Relaxed crystal structures

MgIr6Al5 (Immm), relaxed in r2SCAN:
{"group": "Immm", "cell": {"a": 4.247, "b": 6.004, "c": 12.734}, "sites": [["Mg", "2a", 0, 0, 0], ["Ir", "4h", 0, 0.2431, 0.5], ["Ir", "8l", 0, 0.2535, 0.1693], ["Al", "2d", 0.5, 0, 0.5], ["Al", "4i", 0, 0, 0.3329], ["Al", "4j", 0.5, 0, 0.1641]]}

Ni2AlP (P21/c), relaxed in r2SCAN:
{"group": "P2_1/c", "cell": {"a": 6.917, "b": 5.452, "c": 5.176, "beta": 90.87}, "sites": [["Ni", "4e", 0.0923, 0.1966, 0.4945], ["Ni", "4e", 0.3438, 0.6811, 0.0109], ["Al", "4e", 0.3802, 0.1237, 0.1852], ["P", "4e", 0.1368, 0.5657, 0.3178]]}

Ni2AlP (P21/c), relaxed in PBEsol:
{"group": "P2_1/c", "cell": {"a": 6.871, "b": 5.453, "c": 5.165, "beta": 90.76}, "sites": [["Ni", "4e", 0.0924, 0.1948, 0.4931], ["Ni", "4e", 0.3427, 0.6813, 0.012], ["Al", "4e", 0.38, 0.1228, 0.186], ["P", "4e", 0.1351, 0.5658, 0.3192]]}

Tb2Os2Al (Immm), relaxed in r2SCAN:
{"group": "Immm", "cell": {"a": 4.216, "b": 5.527, "c": 8.826}, "sites": [["Tb", "4i", 0, 0, 0.2986], ["Os", "4g", 0, 0.2779, 0], ["Al", "2b", 0, 0.5, 0.5]]}

Ru2CuAl3 (P-3m1), relaxed in r2SCAN:
{"group": "P-3m1", "cell": {"a": 4.21, "c": 5.101}, "sites": [["Cu", "1a", 0, 0, 0], ["Al", "1b", 0, 0, 0.5], ["Ru", "2d", "1/3", "2/3", 0.3243], ["Al", "2d", "1/3", "2/3", 0.8238]]}
